Relaxed point defects in GaAlSb2 (R3m)

Each is one defect in a periodic cell, named by the atoms that it adds and removes. Nearby atoms may have rearranged, and its site needn't be the most stable one. Unless it was free, the lattice is the bulk crystal's, which may come from another functional.

One Sb vacancy (Al12Ga12Sb23, charge -3), loosely relaxed in r2SCAN+rVV10:
47
Lattice="-8.6751 2.5043 -7.078 -2.1688 -8.765 -7.078 -10.8438 1.2521 7.078" pbc="T T T"
Sb -10.807 -6.239 -11.794
Al -10.798 -3.802 -10.687
Sb -4.377 -7.533 -8.047
Sb -10.825 -3.815 -7.953
Sb -8.712 -0.021 -8.047
Sb -15.136 -3.811 -7.898
Sb -6.552 -3.783 -7.926
Ga -17.642 -4.792 -7.457
Ga -10.833 -1.283 -7.098
Ga -12.952 -5.048 -6.915
Ga -8.698 -5.022 -6.854
Sb -17.413 -4.971 -4.665
Sb -19.518 -1.323 -4.662
Sb -4.315 -5.016 -4.466
Sb -6.505 -1.233 -4.468
Sb -15.202 -1.265 -4.445
Sb -10.842 -1.277 -4.43
Sb -13.035 2.519 -4.435
Sb -12.785 -5.167 -4.183
Sb -8.851 -5.116 -4.114
Al -15.21 -6.174 -3.662
Al -10.789 1.287 -3.652
Al -13.047 -2.574 -3.565
Al -17.406 -2.537 -3.575
Al -4.312 -2.489 -3.586
Al -15.264 1.258 -3.572
Al -6.524 1.312 -3.612
Al -6.492 -6.219 -3.502
Al -8.633 -2.52 -3.503
Al -10.86 -6.27 -1.876
Sb -12.96 -2.521 -0.898
Sb -4.338 -2.506 -0.894
Sb -15.172 1.301 -0.906
Sb -10.819 1.27 -0.914
Sb -6.554 1.297 -0.878
Sb -8.698 -2.448 -0.823
Ga -12.766 -7.369 -0.478
Ga -10.801 -4.126 -0.372
Ga -15.154 -3.768 -0.07
Ga -17.348 0.03 -0.072
Ga -13.028 -0.007 -0.066
Ga -6.529 -3.772 -0.032
Ga -4.363 0.024 -0.024
Ga -8.684 0.062 0.153
Sb -12.981 0.021 2.597
Sb -8.702 0.276 2.883
Al -10.786 -1.317 3.416

One Sb vacancy (Al12Ga12Sb23, charge +1), loosely relaxed in r2SCAN+rVV10:
47
Lattice="-8.6751 2.5043 -7.078 -2.1688 -8.765 -7.078 -10.8438 1.2521 7.078" pbc="T T T"
Sb -10.779 -6.213 -11.735
Al -10.883 -3.797 -10.636
Sb -4.306 -7.509 -8.005
Sb -15.115 -3.73 -7.951
Sb -8.651 0.089 -8.016
Sb -6.598 -3.783 -7.908
Sb -10.831 -3.721 -7.95
Ga -4.399 -5.014 -7.096
Ga -6.564 -1.26 -7.089
Ga -10.826 -1.191 -7.073
Ga -8.763 -5.062 -6.971
Ga -12.939 -5.035 -7.034
Ga -15.186 -1.243 -7.044
Ga -16.951 -5.278 -6.932
Sb -19.566 -1.319 -4.49
Sb -17.426 -4.995 -4.402
Sb -13.002 -5.027 -4.37
Sb -4.369 -5.01 -4.442
Sb -6.527 -1.263 -4.445
Sb -15.221 -1.242 -4.41
Sb -10.848 -1.234 -4.432
Sb -12.998 2.512 -4.435
Sb -8.839 -5.082 -4.252
Al -10.769 1.301 -3.653
Al -15.206 -6.254 -3.583
Al -6.547 -6.252 -3.557
Al -13.038 -2.489 -3.589
Al -8.688 -2.518 -3.556
Al -4.349 -2.504 -3.573
Al -6.586 1.239 -3.557
Al -15.186 1.279 -3.572
Al -17.395 -2.491 -3.517
Al -11.025 -6.25 -3.012
Sb -13.087 -2.521 -0.935
Sb -8.664 -2.527 -0.88
Sb -4.343 -2.498 -0.895
Sb -15.176 1.135 -0.911
Sb -6.502 1.224 -0.868
Sb -10.786 1.27 -0.941
Ga -12.686 -7.244 -0.373
Ga -10.904 -3.766 -0.083
Ga -12.934 -0.023 -0.022
Ga -4.304 -0.009 0
Ga -8.688 0.014 0.083
Sb -13.013 -0.003 2.614
Sb -8.697 0.094 2.767
Al -10.846 -1.279 3.474

One Sb vacancy (Al12Ga12Sb23, charge -1), loosely relaxed in r2SCAN+rVV10:
47
Lattice="-8.6751 2.5043 -7.078 -2.1688 -8.765 -7.078 -10.8438 1.2521 7.078" pbc="T T T"
Sb -10.768 -6.208 -11.541
Al -10.808 -3.714 -10.618
Sb -4.197 -7.501 -7.993
Sb -6.599 -3.805 -7.959
Sb -8.595 0.156 -7.979
Sb -15.313 -3.83 -7.896
Sb -10.859 -3.673 -7.914
Ga -18.002 -4.879 -7.538
Ga -8.772 -5.067 -7.01
Ga -13.036 -4.979 -6.977
Ga -10.8 -1.146 -7.045
Sb -17.41 -4.989 -4.682
Sb -19.534 -1.303 -4.654
Sb -4.33 -5.005 -4.454
Sb -6.503 -1.249 -4.452
Sb -15.214 -1.28 -4.448
Sb -10.832 -1.233 -4.394
Sb -12.994 2.505 -4.397
Sb -12.842 -5.073 -4.252
Sb -8.719 -5.04 -4.285
Al -15.202 -6.186 -3.619
Al -17.431 -2.553 -3.604
Al -4.318 -2.491 -3.574
Al -6.456 1.265 -3.555
Al -6.477 -6.249 -3.492
Al -13.047 -2.508 -3.532
Al -8.654 -2.494 -3.494
Al -15.198 1.211 -3.535
Al -10.793 1.286 -3.55
Al -10.697 -6.209 -2.801
Sb -12.995 -2.496 -0.869
Sb -4.345 -2.508 -0.884
Sb -15.161 1.252 -0.872
Sb -8.811 -2.615 -0.821
Sb -6.453 1.196 -0.848
Sb -10.774 1.291 -0.848
Ga -11.077 -4.421 -0.419
Ga -12.557 -7.209 -0.093
Ga -15.206 -3.728 -0.063
Ga -17.348 -0.025 -0.06
Ga -6.58 -3.806 -0.023
Ga -12.991 0.008 -0.017
Ga -4.239 -0.013 0.028
Ga -8.666 -0.059 0.086
Sb -12.973 0.029 2.639
Sb -8.643 0.158 2.81
Al -10.797 -1.294 3.475

One Sb vacancy (Al12Ga12Sb23, charge -2, atomic moments summing to 0.5 μB), relaxed in r2SCAN+rVV10:
47
Lattice="-8.6751 2.5043 -7.078 -2.1688 -8.765 -7.078 -10.8438 1.2521 7.078" pbc="T T T"
Sb -10.79 -6.229 -11.755
Al -10.808 -3.782 -10.677
Sb -4.335 -7.515 -8.046
Sb -8.672 0.008 -8.043
Sb -15.158 -3.806 -7.893
Sb -10.827 -3.774 -7.945
Sb -6.569 -3.795 -7.934
Ga -17.696 -4.832 -7.493
Ga -10.826 -1.247 -7.08
Ga -12.958 -5.032 -6.911
Ga -8.721 -5.038 -6.882
Sb -17.417 -4.981 -4.688
Sb -19.526 -1.326 -4.681
Sb -4.33 -5.015 -4.463
Sb -6.508 -1.245 -4.464
Sb -15.214 -1.272 -4.442
Sb -10.841 -1.263 -4.419
Sb -13.021 2.511 -4.423
Sb -12.795 -5.142 -4.178
Sb -8.846 -5.113 -4.131
Al -15.216 -6.178 -3.66
Al -17.425 -2.551 -3.588
Al -13.054 -2.552 -3.562
Al -4.321 -2.495 -3.584
Al -15.244 1.241 -3.565
Al -10.781 1.29 -3.627
Al -6.512 1.294 -3.603
Al -6.5 -6.236 -3.495
Al -8.65 -2.517 -3.499
Al -10.824 -6.25 -2.083
Sb -12.983 -2.497 -0.897
Sb -4.335 -2.506 -0.89
Sb -15.163 1.273 -0.9
Sb -10.801 1.281 -0.895
Sb -6.52 1.273 -0.872
Sb -8.708 -2.464 -0.821
Ga -12.727 -7.343 -0.405
Ga -10.865 -4.145 -0.408
Ga -15.172 -3.755 -0.067
Ga -17.343 0.003 -0.067
Ga -6.543 -3.777 -0.027
Ga -13.011 0.004 -0.045
Ga -4.33 0.009 -0.007
Ga -8.674 0.054 0.161
Sb -12.981 0.02 2.614
Sb -8.685 0.253 2.896
Al -10.792 -1.321 3.421

One Ga vacancy (Al12Ga11Sb24, charge -3), relaxed in r2SCAN+rVV10:
47
Lattice="-8.6751 2.5043 -7.078 -2.1688 -8.765 -7.078 -10.8438 1.2521 7.078" pbc="T T T"
Sb -10.843 -6.262 -11.746
Al -10.83 -3.875 -10.625
Sb -15.17 -3.781 -7.954
Sb -4.04 -7.751 -7.871
Sb -10.829 -3.72 -7.95
Sb -6.469 -3.734 -7.945
Sb -8.733 0.374 -7.872
Ga -4.35 -5.188 -7.165
Ga -6.667 -1.172 -7.162
Ga -12.978 -5.002 -7.05
Ga -8.649 -4.995 -7.101
Ga -17.427 -4.931 -7.122
Ga -10.742 -1.179 -7.136
Sb -4.301 -5.037 -4.471
Sb -6.515 -1.207 -4.468
Sb -17.356 -5.026 -4.441
Sb -13.012 -5.038 -4.396
Sb -8.67 -5.006 -4.434
Sb -19.537 -1.253 -4.441
Sb -15.181 -1.254 -4.431
Sb -10.846 -1.212 -4.445
Sb -12.978 2.484 -4.447
Al -6.477 -6.266 -3.557
Al -8.668 -2.478 -3.557
Al -4.363 -2.518 -3.573
Al -17.369 -2.517 -3.538
Al -12.991 -2.509 -3.533
Al -15.173 1.272 -3.535
Al -10.732 1.317 -3.53
Al -6.599 1.324 -3.547
Al -15.212 -6.268 -3.432
Al -10.811 -6.245 -3.418
Sb -13.014 -2.552 -0.86
Sb -8.692 -2.49 -0.876
Sb -4.336 -2.504 -0.889
Sb -10.859 1.241 -0.854
Sb -6.466 1.245 -0.871
Sb -15.222 1.27 -0.863
Sb -11.071 -6.4 -0.782
Ga -4.221 0.05 -0.06
Ga -10.816 -3.873 -0.043
Ga -6.502 -3.756 -0.022
Ga -13.054 -0.026 -0.002
Ga -8.65 0.02 0.026
Sb -13.016 -0.003 2.649
Sb -8.7 0.011 2.68
Al -10.866 -1.278 3.644

One Al vacancy (Al11Ga12Sb24, charge -3), relaxed in r2SCAN+rVV10:
47
Lattice="-8.6751 2.5043 -7.078 -2.1688 -8.765 -7.078 -10.8438 1.2521 7.078" pbc="T T T"
Sb -10.857 -6.274 -11.505
Al -10.822 -3.762 -10.593
Sb -4.316 -7.54 -7.976
Sb -15.19 -3.78 -7.971
Sb -6.502 -3.758 -7.952
Sb -8.683 0.023 -7.98
Sb -10.851 -3.802 -7.924
Ga -17.455 -4.922 -7.096
Ga -15.203 -1.271 -7.08
Ga -10.825 -1.275 -7.071
Ga -13.05 -5.02 -6.95
Ga -8.647 -4.998 -6.941
Sb -17.33 -5.013 -4.428
Sb -4.326 -5.026 -4.431
Sb -10.847 -1.3 -4.412
Sb -19.511 -1.239 -4.432
Sb -15.15 -1.237 -4.422
Sb -6.514 -1.239 -4.435
Sb -13.051 2.522 -4.411
Sb -12.732 -5.223 -4.333
Sb -8.9 -5.143 -4.325
Al -15.082 -6.203 -3.599
Al -6.584 -6.182 -3.584
Al -13.03 -2.672 -3.613
Al -8.644 -2.617 -3.587
Al -17.332 -2.496 -3.551
Al -4.328 -2.501 -3.553
Al -15.33 1.317 -3.613
Al -10.878 1.228 -3.548
Al -6.495 1.266 -3.515
Sb -10.851 -6.271 -1.197
Sb -12.972 -2.535 -0.912
Sb -8.695 -2.509 -0.896
Sb -4.339 -2.51 -0.871
Sb -10.84 1.248 -0.88
Sb -15.181 1.299 -0.912
Sb -6.544 1.26 -0.847
Ga -12.897 -7.452 -0.021
Ga -10.818 -3.897 -0.023
Ga -15.149 -3.765 -0.022
Ga -17.335 0.027 -0.025
Ga -13.026 -0.011 -0.032
Ga -4.343 0.02 0.008
Ga -8.697 -0.036 0.126
Sb -13.001 0.004 2.639
Sb -8.717 0.342 2.742
Al -10.742 -1.202 3.476

One interstitial Sb atom (Al12Ga12Sb25, charge +1), relaxed in r2SCAN+rVV10:
49
Lattice="-8.6751 2.5043 -7.078 -2.1688 -8.765 -7.078 -10.8438 1.2521 7.078" pbc="T T T"
Sb -10.854 -6.191 -11.237
Al -10.811 -3.648 -10.547
Sb -8.904 -0.574 -8.101
Sb -4.563 -7.468 -7.992
Sb -10.814 -3.956 -7.902
Sb -14.915 -3.727 -7.946
Sb -6.415 -3.716 -7.917
Ga -17.03 -4.931 -7.077
Ga -15.169 -1.237 -7.056
Ga -12.939 -5.188 -7.032
Ga -8.536 -4.971 -7.028
Ga -11.094 -1.528 -7.01
Ga -6.509 -1.161 -7.03
Sb -19.46 -1.306 -4.467
Sb -17.297 -4.977 -4.421
Sb -12.99 -5.045 -4.392
Sb -8.616 -4.99 -4.397
Sb -4.31 -4.982 -4.399
Sb -10.842 -1.309 -4.411
Sb -15.152 -1.237 -4.419
Sb -6.513 -1.189 -4.382
Sb -13.011 2.515 -4.386
Al -15.175 -6.279 -3.564
Al -10.886 1.192 -3.562
Al -10.799 -6.259 -3.55
Al -6.451 -6.252 -3.512
Al -17.284 -2.494 -3.503
Al -13.015 -2.531 -3.533
Al -8.646 -2.49 -3.512
Al -4.355 -2.475 -3.529
Al -15.176 1.257 -3.523
Al -6.458 1.299 -3.426
Sb -10.348 -5.921 -0.959
Sb -13.006 -2.531 -0.879
Sb -4.362 -2.502 -0.864
Sb -8.587 -2.389 -0.855
Sb -10.897 1.139 -0.887
Sb -15.175 1.318 -0.867
Sb -6.523 1.285 -0.775
Ga -0.721 -0.589 -0.517
Ga -10.76 -3.547 0.02
Ga -13.072 -0.038 0.002
Ga -15.107 -3.759 0.059
Ga -4.438 -0.038 0.073
Ga -8.685 0.067 0.078
Sb -17.99 3.356 0.583
Sb -13.025 -0.016 2.64
Sb -8.698 -0.012 2.727
Al -10.879 -1.326 3.458

One interstitial Sb atom (Al12Ga12Sb25, charge -1), relaxed in r2SCAN+rVV10:
49
Lattice="-8.6751 2.5043 -7.078 -2.1688 -8.765 -7.078 -10.8438 1.2521 7.078" pbc="T T T"
Sb -10.701 -6.179 -11.557
Al -10.837 -3.721 -10.554
Sb -4.319 -7.454 -7.902
Sb -15.193 -3.804 -7.889
Sb -6.532 -3.778 -7.861
Sb -10.839 -3.738 -7.899
Sb -8.617 -0.015 -7.904
Ga -10.853 -1.224 -7.052
Ga -17.351 -5.04 -7.023
Ga -12.985 -5.019 -7.03
Ga -8.685 -5.017 -7.013
Ga -4.355 -5.002 -6.969
Ga -6.509 -1.278 -6.976
Ga -15.352 -1.354 -6.878
Sb -17.324 -5.056 -4.379
Sb -8.678 -5.01 -4.375
Sb -12.974 -4.916 -4.376
Sb -19.55 -1.201 -4.38
Sb -10.864 -1.199 -4.405
Sb -12.979 2.458 -4.406
Sb -4.402 -5.105 -4.343
Sb -15.278 -1.308 -4.264
Sb -6.618 -1.258 -4.349
Al -10.686 1.344 -3.688
Al -15.141 -6.288 -3.516
Al -10.832 -6.253 -3.527
Al -6.564 -6.339 -3.48
Al -8.768 -2.513 -3.482
Al -13.003 -2.448 -3.52
Al -15.134 1.233 -3.521
Al -6.472 1.24 -3.477
Al -17.442 -2.553 -3.435
Al -4.746 -2.741 -3.307
Sb -2.58 -1.476 -2.957
Sb -10.713 1.32 -1.07
Sb -10.806 -6.245 -0.867
Sb -13.049 -2.564 -0.867
Sb -15.247 1.242 -0.867
Sb -8.721 -2.497 -0.814
Sb -6.485 1.243 -0.822
Sb -4.527 -2.618 -0.623
Ga -12.995 0.004 -0.406
Ga -12.965 -7.486 -0.026
Ga -8.664 0.021 0.049
Ga -4.314 -0.025 0.025
Ga -10.867 -3.751 0.054
Sb -12.002 0.595 1.848
Sb -8.584 -0.013 2.704
Al -10.863 -1.195 3.56

One interstitial Sb atom (Al12Ga12Sb25, charge -3), relaxed in r2SCAN+rVV10:
49
Lattice="-8.6751 2.5043 -7.078 -2.1688 -8.765 -7.078 -10.8438 1.2521 7.078" pbc="T T T"
Sb -10.826 -6.267 -11.553
Al -10.9 -3.764 -10.656
Sb -8.594 0.035 -8.071
Sb -4.283 -7.398 -8.002
Sb -15.215 -3.93 -7.998
Sb -10.924 -3.754 -7.996
Sb -6.659 -3.726 -7.904
Ga -17.356 -5.228 -7.209
Ga -10.72 -1.235 -7.163
Ga -13.016 -5.05 -7.099
Ga -8.769 -4.967 -7.054
Ga -4.487 -4.905 -7.08
Ga -16.079 -1.875 -6.636
Sb -6.474 -1.192 -4.566
Sb -17.324 -4.975 -4.523
Sb -12.976 -4.992 -4.454
Sb -10.745 -1.3 -4.534
Sb -12.942 2.507 -4.516
Sb -8.695 -4.988 -4.408
Sb -4.379 -4.955 -4.426
Sb -19.542 -1.293 -4.382
Sb -15.091 -1.362 -4.294
Al -4.246 -2.382 -3.658
Al -15.11 1.214 -3.672
Al -10.835 -6.328 -3.593
Al -6.519 -6.266 -3.563
Al -15.159 -6.227 -3.596
Al -10.8 1.206 -3.578
Al -6.441 1.289 -3.584
Al -17.355 -2.493 -3.463
Al -12.88 -2.526 -3.409
Al -8.564 -2.512 -3.412
Sb -10.099 -2.245 -1.187
Sb -6.941 -2.366 -1.127
Sb -4.062 -2.375 -1.022
Sb -15.057 1.103 -1.022
Sb -10.836 -6.391 -0.927
Sb -10.685 1.242 -0.909
Sb -6.426 1.341 -0.909
Sb -13.035 -2.682 -0.757
Ga -8.471 -0.244 -0.158
Ga -12.865 -0.1 -0.182
Ga -17.259 0.072 -0.115
Ga -4.209 0.078 -0.094
Ga -9.811 -4.3 0.333
Sb -8.602 -0.066 2.504
Sb -12.937 0.066 2.474
Al -10.815 -1.241 3.411
Ga -10.86 1.253 7.037

One interstitial Sb atom (Al12Ga12Sb25, charge +2, atomic moments summing to 0.5 μB), relaxed in r2SCAN+rVV10:
49
Lattice="-8.6751 2.5043 -7.078 -2.1688 -8.765 -7.078 -10.8438 1.2521 7.078" pbc="T T T"
Sb -10.912 -6.227 -11.457
Al -10.858 -3.71 -10.591
Sb -4.516 -7.425 -8.02
Sb -6.528 -3.948 -8.013
Sb -15.002 -3.647 -8.013
Sb -10.813 -3.76 -7.938
Sb -8.718 -0.023 -7.93
Ga -17.128 -4.901 -7.251
Ga -2.38 -8.641 -7.132
Ga -12.944 -5.015 -7.051
Ga -6.489 -1.477 -7.15
Ga -8.706 -5.042 -7.027
Ga -10.879 -1.27 -7.03
Sb -17.329 -4.99 -4.436
Sb -13.033 -4.999 -4.425
Sb -8.677 -4.995 -4.404
Sb -4.343 -4.994 -4.448
Sb -15.189 -1.269 -4.425
Sb -10.876 -1.256 -4.406
Sb -6.516 -1.297 -4.394
Sb -19.545 -1.228 -4.409
Sb -13.013 2.51 -4.406
Al -15.169 -6.297 -3.582
Al -10.859 -6.262 -3.592
Al -6.498 -6.247 -3.586
Al -17.381 -2.468 -3.576
Al -15.191 1.245 -3.595
Al -13.029 -2.508 -3.53
Al -8.728 -2.509 -3.523
Al -4.314 -2.513 -3.514
Al -10.892 1.226 -3.51
Al -6.555 1.246 -3.334
Sb -10.862 -6.186 -0.914
Sb -12.999 -2.504 -0.88
Sb -8.666 -2.523 -0.871
Sb -4.325 -2.47 -0.86
Sb -15.11 1.191 -0.924
Sb -10.856 1.272 -0.859
Sb -6.587 1.202 -0.73
Ga -15.134 -3.726 0.013
Ga -10.828 -3.711 0.041
Ga -6.48 -3.688 0.028
Ga -8.766 -0.052 0.043
Ga -12.957 -0.021 0.039
Ga -4.374 -0.005 0.051
Sb -17.26 2.575 0.887
Sb -13.008 -0.025 2.668
Sb -8.697 -0.009 2.673
Al -10.839 -1.243 3.565

One interstitial Sb atom (Al12Ga12Sb25, charge -2, atomic moments summing to 0.5 μB), loosely relaxed in r2SCAN+rVV10:
49
Lattice="-8.6751 2.5043 -7.078 -2.1688 -8.765 -7.078 -10.8438 1.2521 7.078" pbc="T T T"
Sb -10.823 -6.28 -11.567
Al -10.891 -3.784 -10.659
Sb -8.638 0.008 -8.078
Sb -8.534 -7.408 -7.995
Sb -4.251 -7.41 -8.015
Sb -15.194 -3.946 -8
Sb -10.897 -3.773 -7.999
Sb -6.628 -3.751 -7.892
Ga -17.355 -5.218 -7.203
Ga -10.774 -1.255 -7.168
Ga -12.992 -5.071 -7.092
Ga -4.441 -4.933 -7.074
Ga -8.752 -4.958 -7.023
Ga -16.09 -1.893 -6.633
Sb -6.482 -1.192 -4.575
Sb -17.321 -4.971 -4.523
Sb -12.981 -5.01 -4.459
Sb -10.788 -1.307 -4.547
Sb -12.94 2.513 -4.504
Sb -8.688 -4.98 -4.386
Sb -4.358 -4.957 -4.421
Sb -19.539 -1.299 -4.362
Sb -15.124 -1.34 -4.293
Al -4.258 -2.384 -3.66
Al -15.109 1.227 -3.651
Al -10.834 -6.316 -3.588
Al -6.505 -6.259 -3.564
Al -15.166 -6.238 -3.607
Al -10.798 1.196 -3.603
Al -6.44 1.287 -3.597
Al -12.931 -2.533 -3.458
Al -8.595 -2.472 -3.451
Al -17.358 -2.504 -3.444
Sb -6.991 -2.412 -1.163
Sb -10.092 -2.162 -1.145
Sb -4.102 -2.336 -1.013
Sb -15.084 1.105 -1.005
Sb -10.824 -6.382 -0.929
Sb -10.681 1.213 -0.93
Sb -13.014 -2.664 -0.805
Ga -12.882 -0.094 -0.166
Ga -8.4 -0.17 -0.126
Ga -17.294 0.05 -0.124
Ga -4.17 0.104 -0.069
Ga -9.838 -4.29 0.352
Sb -8.598 -0.054 2.526
Sb -12.941 0.055 2.482
Al -10.816 -1.245 3.406
Ga -10.838 1.235 7.024

Sb in place of one Al atom (Al23Ga24Sb49, charge +2), relaxed in r2SCAN+rVV10:
96
Lattice="13.0126 7.5128 0 13.0126 -7.5128 0 -4.3375 5.0086 -14.1561" pbc="T T T"
Ga 6.582 1.213 -14.138
Ga 10.863 1.248 -14.141
Ga 15.187 1.271 -14.137
Ga -4.318 5 -14.145
Ga -0.005 5.02 -14.136
Ga 8.696 5.02 -14.135
Ga 13.007 4.997 -14.14
Ga 17.357 4.992 -14.133
Ga 4.343 5.092 -14.136
Ga 15.116 8.72 -14.138
Ga 6.514 8.781 -14.143
Ga 10.837 8.755 -14.146
Sb 8.674 -2.501 -11.505
Sb 2.17 1.254 -11.497
Sb 6.503 1.261 -11.496
Sb 10.847 1.263 -11.504
Sb 15.177 1.255 -11.5
Sb 0.002 5.014 -11.5
Sb 4.339 5.012 -11.496
Sb 8.679 5.015 -11.499
Sb 13.016 5.012 -11.503
Sb 17.349 5.008 -11.498
Sb 6.507 8.767 -11.504
Sb 10.846 8.767 -11.507
Al 4.342 -0.004 -10.628
Al 8.686 0.003 -10.64
Al 13.012 0.005 -10.626
Al -2.166 3.758 -10.641
Al 2.169 3.761 -10.627
Al 6.516 3.768 -10.626
Al 10.851 3.764 -10.624
Al 15.181 3.757 -10.622
Al 19.523 3.757 -10.636
Al 4.339 7.525 -10.626
Al 8.679 7.521 -10.629
Al 13.01 7.512 -10.625
Sb 10.868 -3.768 -7.972
Sb 4.327 0.011 -7.957
Sb 8.676 0.031 -7.969
Sb 13.026 0.01 -7.956
Sb 17.348 -0.002 -7.961
Sb 19.501 3.748 -7.966
Sb 2.177 3.759 -7.962
Sb 6.504 3.767 -7.961
Sb 10.85 3.767 -7.959
Sb 15.18 3.759 -7.958
Sb 8.679 7.502 -7.959
Sb 13.021 7.514 -7.96
Ga 6.523 -1.253 -7.164
Ga 10.842 -1.257 -7.165
Ga 21.698 2.515 -7.162
Ga 15.191 -1.258 -7.086
Ga 0.027 2.497 -7.089
Ga 4.35 2.513 -7.086
Ga 8.683 2.533 -7.091
Ga 13.017 2.513 -7.083
Ga 17.341 2.495 -7.088
Ga 6.509 6.268 -7.086
Ga 10.862 6.267 -7.086
Ga 15.187 6.255 -7.083
Sb 6.36 -1.158 -4.497
Sb 10.982 -1.174 -4.495
Sb 21.698 2.346 -4.495
Sb 13.034 -5.013 -4.445
Sb 19.52 -1.253 -4.442
Sb 15.186 -1.244 -4.443
Sb 4.329 2.51 -4.443
Sb 8.677 2.527 -4.447
Sb 13.019 2.507 -4.439
Sb 17.34 2.5 -4.444
Sb 10.84 6.261 -4.443
Sb 15.175 6.267 -4.439
Sb 8.67 -2.5 -3.533
Al 13.073 -2.545 -3.507
Al 17.355 -2.501 -3.532
Al 2.184 1.247 -3.53
Al 15.179 1.25 -3.532
Al 19.463 1.231 -3.51
Al 23.934 1.229 -3.504
Al 6.519 1.332 -3.508
Al 10.836 1.322 -3.508
Al 8.678 5.025 -3.531
Al 13.014 5.01 -3.535
Al 17.299 4.971 -3.508
Sb 13.03 -2.49 -0.856
Sb 17.35 -2.505 -0.871
Sb 19.521 1.228 -0.858
Sb 23.856 1.232 -0.855
Sb 2.167 1.257 -0.871
Sb 6.489 1.268 -0.857
Sb 10.863 1.263 -0.858
Sb 15.188 1.253 -0.873
Sb 8.676 5.006 -0.871
Sb 13.014 5.009 -0.873
Sb 17.332 5.022 -0.857
Sb 8.674 -2.504 -0.686

Sb in place of one Ga atom (Al24Ga23Sb49, charge +2), relaxed in r2SCAN+rVV10:
96
Lattice="13.0126 7.5128 0 13.0126 -7.5128 0 -4.3375 5.0086 -14.1561" pbc="T T T"
Ga 15.186 1.249 -14.137
Ga 2.186 1.25 -14.136
Ga 6.516 1.34 -14.115
Ga 10.846 1.336 -14.118
Ga 0.08 4.964 -14.118
Ga 4.347 5.011 -14.14
Ga 8.681 5.021 -14.139
Ga 13.02 5.007 -14.144
Ga 17.287 4.969 -14.121
Ga 6.446 8.733 -14.119
Ga 10.93 8.729 -14.117
Sb 2.164 1.258 -11.502
Sb 6.487 1.267 -11.489
Sb 10.859 1.265 -11.492
Sb 15.186 1.259 -11.503
Sb 0.017 5.022 -11.492
Sb 4.336 5.013 -11.504
Sb 8.674 5.008 -11.504
Sb 13.011 5.012 -11.507
Sb 17.334 5.022 -11.494
Sb 6.506 8.749 -11.493
Sb 10.844 8.748 -11.491
Sb 8.677 -2.501 -11.337
Al 4.325 0.011 -10.606
Al 13.028 0.012 -10.61
Al 8.675 0.081 -10.6
Al -2.099 3.72 -10.6
Al 19.455 3.721 -10.604
Al 2.185 3.754 -10.609
Al 6.506 3.776 -10.611
Al 10.847 3.774 -10.611
Al 15.17 3.755 -10.612
Al 4.328 7.508 -10.609
Al 8.677 7.5 -10.606
Al 13.027 7.506 -10.611
Sb 13.018 0.002 -7.952
Sb 6.503 3.757 -7.951
Sb 15.183 3.755 -7.951
Sb 10.837 -3.749 -7.939
Sb 4.337 0.001 -7.946
Sb 8.675 -0.003 -7.942
Sb 17.354 0 -7.949
Sb 2.172 3.762 -7.948
Sb 10.844 3.755 -7.95
Sb 19.522 3.76 -7.944
Sb 8.673 7.507 -7.946
Sb 13.012 7.513 -7.95
Ga 6.508 -1.25 -7.079
Ga 10.859 -1.242 -7.079
Ga 15.192 -1.249 -7.079
Ga 0.012 2.505 -7.093
Ga 4.343 2.505 -7.083
Ga 8.679 2.512 -7.083
Ga 13.02 2.505 -7.086
Ga 17.354 2.5 -7.082
Ga 21.692 2.494 -7.084
Ga 6.51 6.256 -7.077
Ga 10.852 6.259 -7.088
Ga 15.186 6.258 -7.091
Sb 13.012 -4.987 -4.442
Sb 6.511 -1.248 -4.435
Sb 10.841 -1.245 -4.436
Sb 15.186 -1.248 -4.435
Sb 19.517 -1.249 -4.433
Sb 4.348 2.513 -4.433
Sb 8.676 2.502 -4.438
Sb 13.016 2.496 -4.436
Sb 17.354 2.503 -4.438
Sb 21.677 2.513 -4.435
Sb 10.829 6.255 -4.437
Sb 15.2 6.253 -4.442
Al 8.682 -2.497 -3.552
Al 13.016 -2.484 -3.558
Al 19.519 1.249 -3.55
Al 2.167 1.251 -3.619
Al 6.513 1.251 -3.554
Al 10.844 1.258 -3.551
Al 15.192 1.255 -3.554
Al 23.863 1.254 -3.619
Al 8.664 5.001 -3.556
Al 13.018 5.017 -3.619
Al 17.369 5.001 -3.558
Al 17.352 -2.497 -3.55
Sb 8.662 -2.494 -0.884
Sb 13.013 -2.482 -0.89
Sb 17.366 -2.499 -0.884
Sb 10.844 1.242 -0.885
Sb 15.18 1.241 -0.887
Sb 2.332 1.344 -0.929
Sb 6.52 1.264 -0.887
Sb 19.504 1.265 -0.884
Sb 23.687 1.356 -0.932
Sb 13.021 4.822 -0.93
Sb 8.664 5.002 -0.889
Sb 17.372 5.001 -0.891
Sb 0 0.003 -0.02
